Relaxed surfaces of AlSI (Pca21)

Miller indices refer to the conventional cell with roughly a = 6.5 Å, b = 8.6 Å, c = 6.1 Å. A slab's termination, or an adsorbate's site, needn't be the most stable one. Unless it was free, the lattice is the bulk crystal's, which may come from another functional.

A (010) slab (8 Al, 8 I and 8 S atoms), relaxed in r2SCAN+rVV10:
24
Lattice="6.0484 0 0 0 6.5118 0 0 0 30.186" pbc="T T F"
I 2.303 0.179 7.126
I 5.328 3.077 7.126
Al 6.035 3.827 9.363
Al 3.011 5.941 9.363
S 2.269 3.786 9.583
S 5.293 5.981 9.583
S 2.27 0.53 11.225
S 5.294 2.726 11.225
Al 6.035 0.571 11.443
Al 3.011 2.685 11.443
I 2.294 3.444 13.676
I 5.318 6.324 13.676
I 2.294 0.188 16.51
I 5.318 3.068 16.51
Al 6.035 3.826 18.743
Al 3.011 5.941 18.743
S 2.27 3.786 18.961
S 5.294 5.982 18.961
S 2.269 0.531 20.603
S 5.293 2.725 20.603
Al 6.035 0.571 20.823
Al 3.011 2.685 20.823
I 2.303 3.435 23.06
I 5.328 6.333 23.06
